Relaxed surfaces of Pd3Au3Al2Ga2Zn2 (P-3m1)

Miller indices refer to the conventional cell with roughly a = 4.4 Å, c = 10.8 Å. A slab's termination, or an adsorbate's site, needn't be the most stable one. Unless it was free, the lattice is the bulk crystal's, which may come from another functional.

A (0001) slab (4 Al, 6 Au, 4 Ga, 6 Pd and 4 Zn atoms), relaxed in RPBE with the first 10 atoms held:
24
Lattice="4.4852 0 0 0 7.7686 0 0 0 25.3092" pbc="T T F"
Au 0 2.59 11.028
Au 2.243 6.474 11.028
Al 2.243 1.295 11.587
Al 0 5.179 11.587
Pd 0 0 12.655
Pd 2.243 3.884 12.655
Al 0 2.59 13.722
Al 2.243 6.474 13.722
Au 2.243 1.295 14.282
Au 0 5.179 14.282
Au 0 0.026 7.504
Ga 2.243 6.347 7.9
Ga 0 2.631 8.098
Pd 0 5.129 8.879
Pd 2.243 1.346 9.003
Zn 2.243 3.923 9.714
Zn 0 7.74 10.056
Zn 2.243 3.913 15.254
Zn 0 7.73 15.595
Pd 0 2.538 16.306
Pd 2.243 6.524 16.43
Ga 2.243 1.253 17.212
Ga 0 5.306 17.409
Au 2.243 3.858 17.805

A (0001) slab (4 Al, 6 Au, 4 Ga, 6 Pd and 4 Zn atoms), relaxed in RPBE with the first 13 atoms held:
24
Lattice="4.4852 0 0 0 7.7686 0 0 0 25.3092" pbc="T T F"
Au 0 0.026 6.254
Ga 2.243 6.347 6.65
Ga 0 2.631 6.848
Pd 0 5.129 7.629
Pd 2.243 1.346 7.753
Zn 2.243 3.923 8.464
Zn 0 7.74 8.806
Au 0 2.59 9.778
Au 2.243 6.474 9.778
Al 2.243 1.295 10.337
Al 0 5.179 10.337
Pd 0 0 11.405
Pd 2.243 3.884 11.405
Al 0 2.627 12.45
Al 2.243 6.485 12.465
Au 2.243 1.274 13.031
Au 0 5.262 13.138
Zn 2.243 3.917 13.996
Zn 0 0.033 14.38
Pd 0 2.611 15.033
Pd 2.243 6.57 15.181
Ga 2.243 1.304 15.962
Ga 0 5.348 16.176
Au 2.243 3.907 16.558

A (0001) slab with H added as an adsorbate (8 Al, 12 Au, 8 Ga, 1 H, 12 Pd and 8 Zn atoms), relaxed in RPBE with the first 26 atoms held:
49
Lattice="4.4852 7.7686 0 -4.4852 7.7686 0 0 0 25.3092" pbc="T T F"
Au 0 0.026 6.254
Au 0 7.795 6.254
Ga -2.243 6.347 6.65
Ga 2.243 6.347 6.65
Ga 0 2.631 6.848
Ga 0 10.4 6.848
Pd 0 5.129 7.629
Pd 0 12.898 7.629
Pd -2.243 9.114 7.753
Pd 2.243 9.114 7.753
Zn -2.243 3.923 8.464
Zn 2.243 3.923 8.464
Zn 0 7.74 8.806
Zn 0 15.508 8.806
Au 0 2.59 9.778
Au -2.243 6.474 9.778
Au 2.243 6.474 9.778
Au 0 10.358 9.778
Al 0 5.179 10.337
Al -2.243 9.063 10.337
Al 2.243 9.063 10.337
Al 0 12.948 10.337
Pd 0 0 11.405
Pd -2.243 3.884 11.405
Pd 2.243 3.884 11.405
Pd 0 7.769 11.405
Al -0.005 2.631 12.424
Al 2.241 6.498 12.449
Al 0.005 10.4 12.425
Al -2.245 6.502 12.48
Au -2.242 9.049 13.07
Au 2.243 9.053 13.063
Au -0.017 5.273 13.162
Au 0.013 13.042 13.163
Zn -2.245 3.982 14.014
Zn 2.24 3.952 13.988
Zn -4.42 7.782 14.352
Zn -0.065 7.783 14.351
Pd 0.02 2.619 14.976
Pd -0.023 10.389 14.978
Pd 2.242 6.602 15.094
Pd -2.243 6.605 15.611
Ga -2.244 9.246 15.921
Ga 2.241 9.051 15.955
Ga -0.006 5.342 16.223
Ga 0.005 13.11 16.224
Au 2.242 4.006 16.575
Au 2.242 11.589 16.574
H -2.244 7.762 16.893

A (0001) slab with H added as an adsorbate (8 Al, 12 Au, 8 Ga, 1 H, 12 Pd and 8 Zn atoms), relaxed in RPBE with the first 26 atoms held:
49
Lattice="4.4852 7.7686 0 -4.4852 7.7686 0 0 0 25.3092" pbc="T T F"
Au 0 0.026 6.254
Au 0 7.795 6.254
Ga -2.243 6.347 6.65
Ga 2.243 6.347 6.65
Ga 0 2.631 6.848
Ga 0 10.4 6.848
Pd 0 5.129 7.629
Pd 0 12.898 7.629
Pd -2.243 9.114 7.753
Pd 2.243 9.114 7.753
Zn -2.243 3.923 8.464
Zn 2.243 3.923 8.464
Zn 0 7.74 8.806
Zn 0 15.508 8.806
Au 0 2.59 9.778
Au -2.243 6.474 9.778
Au 2.243 6.474 9.778
Au 0 10.358 9.778
Al 0 5.179 10.337
Al -2.243 9.063 10.337
Al 2.243 9.063 10.337
Al 0 12.948 10.337
Pd 0 0 11.405
Pd -2.243 3.884 11.405
Pd 2.243 3.884 11.405
Pd 0 7.769 11.405
Al 0.021 2.621 12.427
Al -2.255 6.488 12.473
Al 2.212 6.49 12.506
Al -0.033 10.348 12.452
Au 2.273 9.065 13.035
Au -2.284 9.02 13.147
Au -0.026 13 13.077
Au -0.027 5.231 13.174
Zn 2.201 3.89 14.001
Zn 2.191 11.687 13.988
Zn 0.005 7.794 14.236
Zn 4.428 7.75 14.36
Pd -0.191 2.547 15.042
Pd -0.04 10.39 15.035
Pd -2.32 6.52 15.192
Pd 2.149 6.505 15.257
Ga 2.121 9.015 15.993
Ga -0.122 13.054 16.092
Ga -1.902 8.862 16.222
Ga -0.081 5.465 16.279
H 0.758 2.628 16.563
Au 2.135 3.813 16.576
Au 2.14 11.689 16.557

A (0001) slab with H added as an adsorbate (8 Al, 12 Au, 8 Ga, 1 H, 12 Pd and 8 Zn atoms), relaxed in RPBE with the first 26 atoms held:
49
Lattice="4.4852 7.7686 0 -4.4852 7.7686 0 0 0 25.3092" pbc="T T F"
Au 0 0.026 6.254
Au 0 7.795 6.254
Ga -2.243 6.347 6.65
Ga 2.243 6.347 6.65
Ga 0 2.631 6.848
Ga 0 10.4 6.848
Pd 0 5.129 7.629
Pd 0 12.898 7.629
Pd -2.243 9.114 7.753
Pd 2.243 9.114 7.753
Zn -2.243 3.923 8.464
Zn 2.243 3.923 8.464
Zn 0 7.74 8.806
Zn 0 15.508 8.806
Au 0 2.59 9.778
Au -2.243 6.474 9.778
Au 2.243 6.474 9.778
Au 0 10.358 9.778
Al 0 5.179 10.337
Al -2.243 9.063 10.337
Al 2.243 9.063 10.337
Al 0 12.948 10.337
Pd 0 0 11.405
Pd -2.243 3.884 11.405
Pd 2.243 3.884 11.405
Pd 0 7.769 11.405
Al -0.004 2.609 12.435
Al 2.277 6.486 12.418
Al 0.011 10.384 12.441
Al -2.199 6.482 12.455
Au -2.221 9.029 13.046
Au 2.222 9.034 13.077
Au 0.041 5.263 13.154
Au 0.053 13.025 13.175
Zn -2.159 3.972 14.019
Zn -2.199 11.64 13.983
Zn -4.299 7.718 14.37
Zn -0.113 7.732 14.449
Pd 0.148 2.518 14.972
Pd 2.303 6.516 15.02
Pd 0.142 10.405 15.015
Pd -2.198 6.571 15.832
Ga 2.37 8.956 15.915
Ga -2.113 9.096 16.064
Ga 0.029 12.933 16.094
Ga 0.117 5.401 16.298
Au -1.998 3.721 16.568
Au -2.217 11.669 16.568
H -3.411 6.424 16.99

A (0001) slab with CO added as an adsorbate (8 Al, 12 Au, 1 C, 8 Ga, 1 O, 12 Pd and 8 Zn atoms), relaxed in RPBE with the first 26 atoms held:
50
Lattice="4.4852 7.7686 0 -4.4852 7.7686 0 0 0 25.3092" pbc="T T F"
Au 0 0.026 6.254
Au 0 7.795 6.254
Ga -2.243 6.347 6.65
Ga 2.243 6.347 6.65
Ga 0 2.631 6.848
Ga 0 10.4 6.848
Pd 0 5.129 7.629
Pd 0 12.898 7.629
Pd -2.243 9.114 7.753
Pd 2.243 9.114 7.753
Zn -2.243 3.923 8.464
Zn 2.243 3.923 8.464
Zn 0 7.74 8.806
Zn 0 15.508 8.806
Au 0 2.59 9.778
Au -2.243 6.474 9.778
Au 2.243 6.474 9.778
Au 0 10.358 9.778
Al 0 5.179 10.337
Al -2.243 9.063 10.337
Al 2.243 9.063 10.337
Al 0 12.948 10.337
Pd 0 0 11.405
Pd -2.243 3.884 11.405
Pd 2.243 3.884 11.405
Pd 0 7.769 11.405
Al -0.001 2.617 12.451
Al -2.241 6.488 12.456
Al 2.244 6.481 12.483
Al 0.002 10.386 12.451
Au -2.242 9.053 13.009
Au 0.003 5.243 13.099
Au 2.244 9.037 13.075
Au 0 13.011 13.099
Zn -2.24 3.893 13.986
Zn 2.246 3.929 14.125
Zn -0.015 0.026 14.326
Zn 0.023 7.794 14.326
Pd 0.023 2.612 15.024
Pd -0.012 10.38 15.025
Pd -2.237 6.547 15.112
Pd 2.248 6.516 15.2
Ga -2.237 9.049 15.867
Ga -0.006 5.318 16.088
Ga 2.248 9.02 16.057
Ga 0.017 13.086 16.088
Au -2.236 3.877 16.549
Au -2.237 11.615 16.762
C -2.229 11.531 18.787
O -2.215 11.449 19.934

A (0001) slab with CO added as an adsorbate (8 Al, 12 Au, 1 C, 8 Ga, 1 O, 12 Pd and 8 Zn atoms), relaxed in RPBE with the first 26 atoms held:
50
Lattice="4.4852 7.7686 0 -4.4852 7.7686 0 0 0 25.3092" pbc="T T F"
Au 0 0.026 6.254
Au 0 7.795 6.254
Ga -2.243 6.347 6.65
Ga 2.243 6.347 6.65
Ga 0 2.631 6.848
Ga 0 10.4 6.848
Pd 0 5.129 7.629
Pd 0 12.898 7.629
Pd -2.243 9.114 7.753
Pd 2.243 9.114 7.753
Zn -2.243 3.923 8.464
Zn 2.243 3.923 8.464
Zn 0 7.74 8.806
Zn 0 15.508 8.806
Au 0 2.59 9.778
Au -2.243 6.474 9.778
Au 2.243 6.474 9.778
Au 0 10.358 9.778
Al 0 5.179 10.337
Al -2.243 9.063 10.337
Al 2.243 9.063 10.337
Al 0 12.948 10.337
Pd 0 0 11.405
Pd -2.243 3.884 11.405
Pd 2.243 3.884 11.405
Pd 0 7.769 11.405
Al 0.003 2.636 12.435
Al -2.232 6.508 12.423
Al 2.254 6.505 12.42
Al -0.001 10.396 12.435
Au 2.245 9.044 13.041
Au -2.249 9.049 13.062
Au 0.028 5.306 13.163
Au 0.001 13.067 13.153
Zn -2.222 3.968 13.966
Zn 2.264 3.979 13.989
Zn 0.317 7.742 14.589
Zn 4.227 7.749 14.557
Pd 0.033 2.693 14.997
Pd -2.214 6.765 15.012
Pd 0.046 10.456 14.994
Ga -2.2 9.209 15.878
Ga 2.283 9.382 15.941
Ga 0.072 5.465 16.176
Ga 0.028 13.25 16.175
Au 2.302 4.015 16.549
Au -2.194 4.2 16.524
Pd 2.29 6.942 16.606
C 2.272 7.433 18.483
O 2.26 7.692 19.608

A (0001) slab (8 Al, 12 Au, 8 Ga, 12 Pd and 8 Zn atoms), relaxed in RPBE with the first 26 atoms held:
48
Lattice="4.4852 7.7686 0 -4.4852 7.7686 0 0 0 25.3092" pbc="T T F"
Au 0 0.026 6.254
Au 0 7.795 6.254
Ga -2.243 6.347 6.65
Ga 2.243 6.347 6.65
Ga 0 2.631 6.848
Ga 0 10.4 6.848
Pd 0 5.129 7.629
Pd 0 12.898 7.629
Pd -2.243 9.114 7.753
Pd 2.243 9.114 7.753
Zn -2.243 3.923 8.464
Zn 2.243 3.923 8.464
Zn 0 7.74 8.806
Zn 0 15.508 8.806
Au 0 2.59 9.778
Au -2.243 6.474 9.778
Au 2.243 6.474 9.778
Au 0 10.358 9.778
Al 0 5.179 10.337
Al -2.243 9.063 10.337
Al 2.243 9.063 10.337
Al 0 12.948 10.337
Pd 0 0 11.405
Pd -2.243 3.884 11.405
Pd 2.243 3.884 11.405
Pd 0 7.769 11.405
Al 0.001 2.621 12.449
Al 0 10.39 12.45
Al -2.242 6.486 12.476
Al 2.243 6.486 12.484
Au 0 5.256 13.145
Au -2.243 9.041 13.064
Au 2.243 9.042 13.054
Au 0.001 13.024 13.145
Zn -2.241 3.903 13.995
Zn 2.244 3.916 13.993
Zn -0.006 0.026 14.332
Zn 0.008 7.797 14.331
Pd 0.004 2.605 15.016
Pd 0.001 10.376 15.019
Pd -2.24 6.571 15.173
Pd 2.244 6.568 15.197
Ga -2.241 9.066 15.998
Ga 2.247 9.066 16.016
Ga -0.002 5.376 16.215
Ga 0.006 13.137 16.214
Au -2.237 3.909 16.56
Au 2.242 3.903 16.557
